Relaxed structures from a DFT study of the Σ77 (645)[11-2] symmetric tilt grain boundary in CsCl-type RhAl

They can include metastable forms and reference structures, such as a clean host or a free molecule. Learned potentials proposed many of the starting structures, and made any amorphous part.

One form of the boundary (70 Al and 70 Rh atoms), relaxed in r2SCAN:
140
Lattice="7.2959 0 0 1.216 10.6702 0 0 0 24.6545" pbc="T T T"
Al 1.863 3.157 0.098
Rh 4.29 7.455 0.248
Al 5.498 1.085 0.487
Rh 0.637 5.372 0.597
Al 3.064 9.673 0.732
Rh 4.289 3.296 0.94
Al 6.706 7.596 1.111
Rh 0.63 1.225 1.289
Al 3.077 5.505 1.459
Rh 5.49 9.82 1.612
Al 6.73 3.426 1.809
Rh 1.852 7.732 1.894
Al 3.07 1.374 2.165
Rh 5.502 5.625 2.284
Al 7.901 9.952 2.496
Rh 1.879 3.562 2.655
Al 4.29 7.843 2.817
Rh 5.494 1.505 2.994
Al 7.951 5.768 3.083
Rh 3.051 10.073 3.21
Al 4.299 3.719 3.578
Rh 6.706 7.999 3.599
Al 0.619 1.624 3.938
Rh 3.102 5.884 3.99
Al 5.499 10.185 4.214
Rh 6.75 3.814 4.322
Al 1.862 8.116 4.378
Rh 3.054 1.789 4.679
Al 5.479 6.048 4.882
Rh 7.88 10.345 5.012
Rh 4.313 8.218 5.311
Al 1.945 3.958 5.354
Al 5.469 1.905 5.5
Rh 7.923 6.194 5.455
Al 3.059 10.461 5.576
Al 6.677 4.292 6.734
Al 3.054 6.287 6.739
Rh 0.595 1.935 6.821
Al 6.577 8.301 6.755
Rh 1.825 8.5 6.764
Rh 5.385 10.605 6.773
Rh 4.186 3.971 7.419
Rh 7.862 6.168 8.048
Al 3.031 10.399 7.972
Al 5.45 1.771 8.069
Rh 4.287 8.178 8.213
Al 1.789 3.887 8.254
Rh 7.849 10.268 8.542
Al 5.41 5.972 8.574
Rh 2.991 1.69 8.888
Al 1.824 8.056 9.142
Rh 6.671 3.734 9.169
Al 5.462 10.111 9.335
Rh 3.037 5.825 9.518
Al 0.564 1.541 9.62
Rh 6.657 7.916 9.929
Al 4.226 3.639 9.966
Rh 3.01 9.992 10.335
Al 7.883 5.694 10.423
Rh 5.442 1.419 10.564
Al 4.25 7.767 10.706
Rh 1.79 3.487 10.877
Al 7.855 9.861 11.048
Rh 5.448 5.545 11.226
Al 3.013 1.287 11.387
Rh 1.805 7.638 11.613
Al 6.665 3.349 11.713
Rh 5.444 9.733 11.932
Al 3.02 5.425 12.058
Rh 0.583 1.135 12.249
Al 6.649 7.513 12.426
Rh 4.222 3.215 12.575
Al 3.014 9.585 12.814
Rh 7.875 5.298 12.924
Al 5.448 0.997 13.059
Rh 4.223 7.374 13.268
Al 1.806 3.075 13.438
Rh 7.882 9.445 13.617
Al 5.435 5.165 13.786
Rh 3.021 0.85 13.939
Al 1.782 7.244 14.136
Rh 6.66 2.938 14.221
Al 5.442 9.297 14.493
Rh 3.01 5.045 14.612
Al 0.61 0.719 14.823
Rh 6.633 7.109 14.982
Al 4.222 2.827 15.144
Rh 3.018 9.165 15.321
Al 0.561 4.903 15.41
Rh 5.461 0.598 15.537
Rh 1.806 2.671 15.927
Al 4.212 6.951 15.906
Rh 5.41 4.786 16.317
Al 7.893 9.046 16.265
Al 3.013 0.485 16.541
Rh 1.762 6.856 16.649
Al 6.65 2.554 16.705
Rh 5.457 8.882 17.006
Al 3.033 4.622 17.21
Rh 0.632 0.325 17.339
Rh 4.199 2.453 17.638
Al 6.567 6.712 17.681
Rh 0.589 4.476 17.782
Al 3.043 8.765 17.827
Al 5.453 0.209 17.904
Rh 3.127 0.065 19.1
Rh 6.687 2.171 19.091
Al 1.934 2.37 19.082
Al 5.457 4.383 19.066
Al 1.835 6.379 19.061
Rh 7.917 8.735 19.148
Rh 4.326 6.7 19.747
Al 5.481 0.272 20.299
Rh 0.65 4.503 20.376
Al 3.062 8.899 20.396
Rh 4.225 2.492 20.54
Al 6.723 6.783 20.581
Rh 0.663 0.402 20.869
Al 3.102 4.698 20.901
Rh 5.521 8.98 21.216
Al 6.688 2.615 21.47
Rh 1.841 6.936 21.496
Al 3.05 0.559 21.662
Rh 5.475 4.845 21.845
Al 7.948 9.13 21.947
Rh 1.855 2.754 22.257
Al 4.286 7.032 22.293
Rh 5.502 0.678 22.662
Al 0.629 4.977 22.75
Rh 3.07 9.251 22.891
Al 4.262 2.903 23.033
Rh 6.722 7.183 23.204
Al 0.657 0.809 23.376
Rh 3.064 5.125 23.554
Al 5.499 9.384 23.714
Rh 6.707 3.032 23.94
Al 1.847 7.321 24.04
Rh 3.068 0.937 24.259
Al 5.492 5.245 24.386
Rh 7.929 9.536 24.576

One form of the boundary (72 Al and 72 Rh atoms), relaxed in r2SCAN:
144
Lattice="7.2959 0 0 1.216 10.6702 0 0 0 25.3243" pbc="T T T"
Al 1.797 3.073 0.081
Rh 4.234 7.395 0.325
Al 5.454 1 0.458
Rh 7.884 5.302 0.617
Al 3.01 9.605 0.755
Rh 4.239 3.205 0.911
Al 6.674 7.53 1.149
Rh 0.583 1.137 1.289
Al 3.014 5.44 1.472
Rh 5.443 9.743 1.651
Al 6.678 3.349 1.814
Rh 1.802 7.674 1.948
Al 3.012 1.27 2.101
Rh 5.467 5.571 2.3
Al 7.87 9.872 2.527
Rh 1.803 3.474 2.636
Al 4.249 7.8 2.898
Rh 5.449 1.402 2.987
Al 7.899 5.716 3.16
Rh 3.008 10.003 3.27
Al 4.242 3.61 3.355
Rh 6.672 7.933 3.652
Al 0.546 1.536 3.939
Rh 3.023 5.88 3.941
Rh 6.709 3.757 4.346
Al 5.458 10.1 4.29
Al 1.829 8.054 4.502
Rh 2.991 1.646 4.612
Al 5.495 6.063 4.923
Rh 7.832 10.252 5.063
Al 1.737 3.943 5.253
Rh 4.293 8.178 5.442
Al 5.46 1.815 5.525
Rh 7.901 6.16 5.62
Rh 4.214 4.085 5.659
Al 3.009 10.38 5.689
Rh 0.511 1.865 6.64
Al 6.585 8.261 6.928
Rh 1.841 8.48 6.945
Rh 5.394 10.654 6.938
Al 3.062 2.274 6.964
Al 6.566 4.31 6.952
Al 3.096 6.205 6.958
Rh 4.255 4.125 8.247
Al 3.036 10.474 8.171
Al 5.555 1.877 8.298
Rh 7.919 6.197 8.284
Rh 4.31 8.229 8.442
Al 1.788 4.012 8.678
Rh 7.888 10.342 8.789
Al 5.518 6.115 8.974
Rh 3.057 1.704 9.308
Al 1.858 8.114 9.386
Rh 6.749 3.81 9.561
Al 5.504 10.157 9.581
Al 0.606 1.604 9.964
Rh 3.058 5.946 9.957
Rh 6.709 8 10.23
Al 4.291 3.675 10.55
Rh 3.05 10.068 10.602
Al 7.931 5.777 10.741
Rh 5.514 1.466 10.895
Al 4.288 7.868 10.991
Rh 1.848 3.536 11.263
Al 7.916 9.938 11.35
Rh 5.498 5.649 11.608
Al 3.065 1.33 11.796
Rh 1.841 7.742 11.941
Al 6.72 3.417 12.082
Rh 5.492 9.807 12.234
Al 3.051 5.509 12.427
Rh 0.634 1.199 12.607
Al 6.715 7.597 12.743
Rh 4.278 3.275 12.987
Al 3.058 9.67 13.12
Rh 0.628 5.369 13.279
Al 5.502 1.065 13.418
Rh 4.273 7.465 13.573
Al 1.838 3.14 13.811
Rh 7.929 9.533 13.951
Al 5.498 5.23 14.134
Rh 3.068 0.927 14.313
Al 1.834 7.321 14.476
Rh 6.71 2.996 14.61
Al 5.5 9.4 14.763
Rh 3.045 5.099 14.962
Al 0.642 0.798 15.189
Rh 6.709 7.196 15.298
Al 4.263 2.87 15.56
Rh 3.063 9.268 15.649
Al 0.613 4.954 15.822
Rh 5.504 0.667 15.932
Al 4.27 7.06 16.017
Rh 1.84 2.737 16.314
Rh 5.489 4.79 16.604
Al 7.966 9.134 16.601
Al 3.054 0.571 16.953
Rh 1.803 6.913 17.008
Al 6.683 2.616 17.165
Rh 5.521 9.024 17.274
Al 3.017 4.607 17.585
Rh 0.68 0.418 17.725
Al 6.775 6.728 17.916
Rh 4.219 2.492 18.104
Al 3.051 8.855 18.187
Rh 0.611 4.51 18.282
Rh 4.298 6.585 18.321
Al 5.503 0.29 18.351
Rh 8.001 8.806 19.302
Rh 3.117 0.016 19.6
Rh 6.67 2.19 19.607
Al 1.927 2.41 19.59
Al 5.416 4.465 19.621
Al 1.946 6.36 19.614
Al 5.449 8.396 19.626
Al 5.476 0.196 20.833
Rh 0.593 4.474 20.946
Rh 4.257 6.545 20.909
Al 2.956 8.793 20.961
Rh 4.202 2.441 21.104
Al 6.724 6.659 21.341
Rh 0.624 0.328 21.451
Al 2.994 4.555 21.636
Al 6.654 2.556 22.048
Rh 5.455 8.966 21.97
Al 3.008 0.513 22.243
Rh 1.763 6.86 22.223
Rh 5.454 4.725 22.619
Al 7.906 9.067 22.626
Rh 1.803 2.671 22.893
Al 4.221 6.995 23.212
Rh 5.462 0.602 23.264
Al 0.581 4.893 23.404
Rh 2.998 9.205 23.557
Al 4.224 2.802 23.654
Rh 6.664 7.134 23.925
Al 0.596 0.732 24.013
Rh 3.013 5.022 24.27
Al 5.447 9.34 24.458
Rh 6.671 2.928 24.603
Al 1.792 7.253 24.744
Rh 3.019 0.863 24.897
Al 5.461 5.161 25.089
Rh 7.878 9.471 25.269

One form of the boundary (70 Al and 70 Rh atoms), relaxed in r2SCAN:
140
Lattice="7.2959 0 0 1.216 10.6702 0 0 0 24.6873" pbc="T T T"
Rh 6.121 0.238 0.084
Al 1.26 4.521 0.267
Rh 3.691 8.844 0.405
Al 4.912 2.441 0.56
Rh 7.322 6.746 0.678
Al 1.243 0.383 0.973
Rh 3.691 4.643 1.091
Al 6.119 8.977 1.294
Rh 7.352 2.576 1.439
Al 2.475 6.872 1.581
Rh 3.674 0.525 1.741
Al 6.128 4.797 1.909
Rh 1.26 9.11 2.086
Al 2.458 2.721 2.364
Rh 4.896 7.02 2.406
Al 6.123 0.601 2.735
Rh 1.277 4.904 2.778
Al 3.689 9.209 2.952
Rh 4.919 2.827 3.05
Al 7.338 7.138 3.105
Rh 1.22 0.784 3.533
Al 3.651 5.097 3.694
Rh 6.109 9.362 3.791
Rh 2.462 7.268 4.024
Al 7.405 2.971 4.069
Al 3.661 0.92 4.187
Rh 6.093 5.183 4.32
Al 1.287 9.61 5.102
Rh 6.021 1.072 5.413
Al 4.889 3.33 5.413
Al 1.185 5.264 5.411
Al 4.784 7.275 5.402
Rh 7.349 7.523 5.414
Rh 3.728 9.584 5.388
Rh 2.353 2.903 5.854
Al 3.644 0.714 6.683
Al 7.282 2.81 6.84
Rh 2.45 7.12 6.754
Rh 6.051 9.183 7.041
Al 3.589 4.937 7.132
Rh 1.134 0.566 7.309
Al 7.257 6.891 7.642
Rh 4.819 2.663 7.725
Al 3.632 9.039 7.838
Rh 1.202 4.716 8.015
Al 6.059 0.409 8.085
Al 2.366 2.501 8.446
Rh 4.847 6.807 8.378
Rh 1.182 8.89 8.732
Al 6.048 4.616 8.771
Rh 3.6 0.31 9.099
Al 2.418 6.69 9.201
Rh 7.24 2.393 9.366
Al 6.05 8.77 9.512
Rh 3.64 4.456 9.706
Al 1.155 0.174 9.833
Rh 7.262 6.518 10.083
Al 4.826 2.247 10.235
Rh 3.608 8.644 10.405
Al 1.194 4.317 10.515
Rh 6.043 0.045 10.733
Al 4.828 6.417 10.882
Rh 2.386 2.11 11.051
Al 1.174 8.502 11.221
Rh 6.049 4.192 11.402
Al 4.822 10.566 11.585
Rh 2.395 6.277 11.728
Al 7.257 1.966 11.918
Rh 6.047 8.357 12.071
Al 3.626 4.056 12.252
Rh 2.39 10.432 12.428
Al 7.252 6.149 12.611
Rh 4.821 1.826 12.748
Al 3.6 8.229 12.903
Rh 1.19 3.924 13.022
Al 7.269 10.288 13.317
Rh 4.821 6.028 13.435
Al 2.392 1.693 13.638
Rh 1.16 8.095 13.783
Al 6.037 3.798 13.925
Rh 4.838 10.146 14.085
Al 2.384 5.873 14.252
Rh 7.252 1.561 14.43
Rh 3.616 3.65 14.75
Al 6.054 7.949 14.708
Rh 7.235 5.766 15.122
Al 2.389 10.069 15.079
Al 4.823 1.461 15.296
Al 1.174 3.533 15.449
Rh 3.593 7.843 15.394
Rh 7.292 9.886 15.876
Al 4.861 5.573 16.037
Rh 2.402 1.309 16.135
Rh 6.05 3.402 16.367
Al 1.106 7.699 16.413
Al 4.851 9.75 16.531
Rh 2.419 5.488 16.664
Al 7.225 1.06 17.446
Rh 4.784 1.086 17.732
Al 3.728 3.396 17.746
Rh 1.163 3.147 17.758
Al 7.327 5.407 17.755
Al 3.622 7.34 17.757
Rh 2.491 9.598 17.757
Rh 6.159 7.767 18.197
Al 4.868 9.956 19.027
Rh 6.062 3.55 19.098
Al 1.23 7.86 19.183
Rh 2.461 1.487 19.384
Al 4.923 5.733 19.476
Rh 7.378 10.104 19.653
Al 1.255 3.779 19.986
Rh 3.692 8.007 20.069
Al 4.88 1.631 20.181
Rh 7.31 5.955 20.359
Al 2.453 10.261 20.428
Rh 3.665 3.864 20.721
Al 6.146 8.17 20.79
Rh 7.33 1.78 21.075
Al 2.464 6.055 21.115
Rh 4.912 10.361 21.443
Al 6.094 3.981 21.544
Rh 1.271 8.277 21.709
Al 2.462 1.901 21.856
Rh 4.872 6.214 22.049
Al 7.357 10.496 22.176
Rh 1.25 4.152 22.427
Al 3.686 8.423 22.579
Rh 4.904 2.026 22.749
Al 7.318 6.353 22.858
Rh 2.469 10.625 23.077
Al 3.684 4.253 23.226
Rh 6.126 8.56 23.394
Al 7.338 2.168 23.565
Rh 2.463 6.478 23.746
Al 3.69 0.104 23.929
Rh 6.117 4.393 24.071
Al 1.255 8.704 24.262
Rh 2.465 2.313 24.415
Al 4.886 6.614 24.596

The cleaved cell (70 Al and 70 Rh atoms), relaxed in r2SCAN:
140
Lattice="7.2959 0 0 1.216 10.6702 0 0 0 37.6545" pbc="T T F"
Rh 1.835 8.43 6.542
Rh 5.469 10.488 6.849
Al 2.971 6.267 6.915
Al 6.711 8.355 7.161
Rh 4.136 4.058 7.464
Al 3.046 10.401 7.46
Al 5.431 1.812 7.773
Rh 7.88 6.087 7.781
Rh 4.282 8.117 8.043
Al 1.757 3.838 8.102
Al 5.454 5.926 8.413
Rh 7.914 10.307 8.391
Rh 2.982 1.669 8.706
Al 1.796 8.044 8.878
Rh 6.669 3.734 9.008
Al 5.458 10.12 9.191
Al 0.589 1.56 9.397
Rh 3.015 5.829 9.437
Rh 6.646 7.888 9.755
Al 4.231 3.609 9.85
Rh 3.02 9.989 10.071
Al 7.864 5.683 10.194
Rh 5.47 1.406 10.391
Al 4.227 7.774 10.528
Rh 1.796 3.481 10.73
Al 7.884 9.856 10.853
Rh 5.429 5.564 11.092
Al 3.021 1.27 11.179
Rh 1.79 7.638 11.41
Al 6.663 3.353 11.495
Rh 5.451 9.718 11.743
Al 3.008 5.423 11.919
Rh 0.601 1.127 12.067
Al 6.65 7.505 12.265
Rh 4.225 3.207 12.412
Al 3.013 9.585 12.578
Rh 7.868 5.297 12.744
Al 5.457 0.993 12.861
Rh 4.213 7.384 13.102
Al 1.808 3.066 13.254
Rh 7.883 9.443 13.428
Al 5.431 5.163 13.611
Rh 3.029 0.839 13.75
Al 1.778 7.245 13.939
Rh 6.663 2.937 14.031
Al 5.442 9.297 14.307
Rh 3.005 5.043 14.446
Al 0.616 0.716 14.626
Rh 6.632 7.108 14.812
Al 4.223 2.82 14.959
Rh 3.015 9.167 15.131
Al 7.853 4.899 15.22
Rh 5.466 0.594 15.348
Rh 1.807 2.666 15.742
Al 4.209 6.954 15.719
Rh 5.407 4.785 16.142
Al 7.893 9.048 16.072
Al 3.013 0.481 16.345
Al 6.651 2.552 16.508
Rh 1.759 6.857 16.467
Rh 5.455 8.88 16.828
Al 3.031 4.619 17.032
Rh 0.631 0.325 17.153
Rh 4.199 2.448 17.452
Al 6.564 6.711 17.502
Rh 0.589 4.472 17.592
Al 3.037 8.769 17.636
Al 5.454 0.208 17.712
Rh 3.125 0.068 18.909
Rh 6.685 2.174 18.898
Al 1.932 2.37 18.887
Al 5.456 4.385 18.88
Al 1.829 6.383 18.877
Rh 7.909 8.733 18.963
Rh 4.322 6.702 19.557
Al 5.476 0.274 20.105
Rh 0.641 4.51 20.184
Al 3.058 8.9 20.207
Rh 4.221 2.496 20.344
Al 6.718 6.79 20.401
Rh 0.658 0.402 20.671
Al 3.097 4.704 20.718
Rh 5.515 8.985 21.023
Al 6.681 2.619 21.272
Rh 1.837 6.941 21.311
Al 3.045 0.562 21.471
Rh 5.469 4.85 21.656
Al 7.944 9.133 21.761
Rh 1.849 2.76 22.053
Al 4.284 7.039 22.109
Rh 5.496 0.682 22.464
Al 0.624 4.988 22.563
Rh 3.068 9.254 22.702
Al 4.255 2.911 22.841
Rh 6.717 7.193 23.015
Al 0.654 0.808 23.17
Rh 3.057 5.138 23.361
Al 5.496 9.387 23.531
Rh 6.701 3.035 23.734
Al 1.842 7.331 23.878
Rh 3.063 0.942 24.058
Al 5.487 5.256 24.199
Rh 7.93 9.539 24.375
Al 1.854 3.168 24.54
Rh 4.288 7.46 24.711
Al 5.488 1.087 24.943
Rh 0.626 5.389 25.056
Al 3.066 9.672 25.223
Rh 4.273 3.311 25.388
Al 6.71 7.604 25.607
Rh 0.629 1.22 25.717
Al 3.063 5.526 25.942
Rh 5.498 9.819 26.068
Al 6.705 3.438 26.237
Rh 1.852 7.742 26.387
Al 3.068 1.365 26.621
Rh 5.492 5.646 26.74
Al 7.923 9.941 26.942
Rh 1.846 3.573 27.056
Al 4.283 7.864 27.28
Rh 5.481 1.51 27.416
Al 7.935 5.801 27.602
Rh 3.071 10.085 27.695
Al 4.262 3.735 28.061
Rh 6.721 8.017 28.107
Al 0.634 1.618 28.242
Rh 3.074 5.906 28.439
Rh 6.672 3.841 28.693
Al 5.518 10.19 28.739
Rh 3.111 1.751 29.108
Al 1.827 8.11 29.057
Al 5.471 6.121 29.347
Rh 7.957 10.348 29.368
Al 2.004 3.98 29.702
Rh 4.204 8.334 29.667
Al 5.497 1.85 29.984
Rh 7.887 6.069 30.012
Al 3.06 10.537 30.218
Rh 0.612 2.073 30.611
Al 6.945 4.185 31.113

The cleaved cell (70 Al and 70 Rh atoms), relaxed in r2SCAN:
140
Lattice="7.2959 0 0 1.216 10.6702 0 0 0 37.6545" pbc="T T F"
Rh 1.83 8.401 7.01
Al 6.661 4.179 7.16
Rh 5.459 10.428 7.316
Al 3.034 6.285 7.384
Rh 0.502 1.984 7.62
Al 6.701 8.303 7.635
Rh 4.262 4.058 7.945
Al 3.03 10.401 7.923
Al 5.404 1.755 8.243
Rh 7.885 6.056 8.22
Al 1.821 3.854 8.576
Rh 4.269 8.152 8.568
Al 5.456 5.998 8.923
Rh 7.9 10.267 8.886
Rh 3.005 1.679 9.188
Al 1.813 8.066 9.365
Rh 6.669 3.76 9.607
Al 5.457 10.134 9.684
Rh 3.027 5.823 9.914
Al 0.59 1.531 10.016
Rh 6.668 7.897 10.247
Al 4.23 3.606 10.363
Rh 3.024 9.996 10.588
Al 7.889 5.7 10.691
Rh 5.455 1.416 10.894
Al 4.237 7.777 11.036
Rh 1.802 3.492 11.242
Al 7.884 9.861 11.359
Rh 5.451 5.559 11.581
Al 3.019 1.275 11.686
Rh 1.799 7.639 11.911
Al 6.668 3.348 12.071
Rh 5.456 9.722 12.252
Al 3.022 5.429 12.419
Rh 0.596 1.133 12.587
Al 6.658 7.509 12.765
Rh 4.228 3.216 12.929
Al 3.019 9.586 13.087
Rh 7.88 5.306 13.255
Al 5.454 0.996 13.372
Rh 4.223 7.38 13.597
Al 1.813 3.074 13.774
Rh 7.888 9.447 13.933
Al 5.44 5.169 14.122
Rh 3.028 0.846 14.259
Al 1.786 7.25 14.447
Rh 6.667 2.939 14.562
Al 5.446 9.299 14.813
Rh 3.013 5.049 14.956
Al 0.62 0.717 15.148
Rh 6.636 7.114 15.315
Al 4.226 2.826 15.475
Rh 3.022 9.167 15.635
Al 0.564 4.908 15.733
Rh 5.467 0.596 15.857
Al 4.216 6.957 16.229
Rh 1.812 2.671 16.26
Al 7.897 9.05 16.581
Rh 5.414 4.79 16.654
Al 3.016 0.484 16.858
Al 6.653 2.554 17.034
Rh 1.764 6.862 16.976
Rh 5.46 8.884 17.335
Al 3.038 4.627 17.547
Rh 0.633 0.324 17.663
Rh 4.202 2.454 17.963
Al 6.572 6.717 18.01
Rh 0.594 4.478 18.104
Al 3.044 8.769 18.146
Al 5.455 0.213 18.222
Rh 3.127 0.069 19.42
Rh 6.689 2.177 19.417
Al 1.936 2.371 19.413
Al 5.458 4.388 19.396
Al 1.832 6.386 19.389
Rh 7.908 8.733 19.471
Rh 4.321 6.702 20.069
Al 5.478 0.273 20.614
Rh 0.644 4.509 20.697
Al 3.056 8.902 20.716
Rh 4.225 2.496 20.858
Al 6.718 6.789 20.912
Rh 0.658 0.405 21.182
Al 3.098 4.704 21.232
Rh 5.516 8.984 21.532
Al 6.684 2.621 21.797
Rh 1.837 6.94 21.822
Al 3.045 0.562 21.982
Rh 5.471 4.849 22.167
Al 7.944 9.133 22.27
Rh 1.849 2.761 22.564
Al 4.283 7.039 22.619
Rh 5.498 0.682 22.971
Al 0.625 4.986 23.079
Rh 3.063 9.258 23.206
Al 4.257 2.91 23.355
Rh 6.719 7.192 23.526
Al 0.654 0.813 23.692
Rh 3.058 5.135 23.874
Al 5.494 9.387 24.037
Rh 6.702 3.039 24.261
Al 1.841 7.328 24.389
Rh 3.065 0.94 24.563
Al 5.488 5.255 24.71
Rh 7.927 9.538 24.882
Al 1.856 3.163 25.055
Rh 4.28 7.466 25.206
Al 5.495 1.086 25.442
Rh 0.63 5.385 25.577
Al 3.06 9.675 25.724
Rh 4.279 3.304 25.903
Al 6.706 7.603 26.114
Rh 0.631 1.223 26.245
Al 3.063 5.523 26.452
Rh 5.489 9.818 26.571
Al 6.714 3.444 26.798
Rh 1.848 7.745 26.898
Al 3.068 1.357 27.114
Rh 5.487 5.653 27.224
Al 7.918 9.935 27.444
Rh 1.863 3.559 27.57
Al 4.276 7.861 27.781
Rh 5.495 1.492 27.903
Al 7.93 5.806 28.121
Rh 3.056 10.087 28.198
Al 4.279 3.748 28.57
Rh 6.699 8.019 28.61
Al 0.634 1.661 28.901
Rh 3.097 5.899 28.941
Rh 6.689 3.819 29.249
Al 5.509 10.182 29.225
Rh 3.085 1.752 29.58
Al 1.799 8.08 29.581
Al 5.5 6.058 29.866
Rh 7.953 10.382 29.867
Al 1.851 3.967 30.15
Rh 4.199 8.307 30.17
Al 5.508 1.939 30.374
Rh 7.919 6.081 30.479
Al 3.064 10.511 30.644
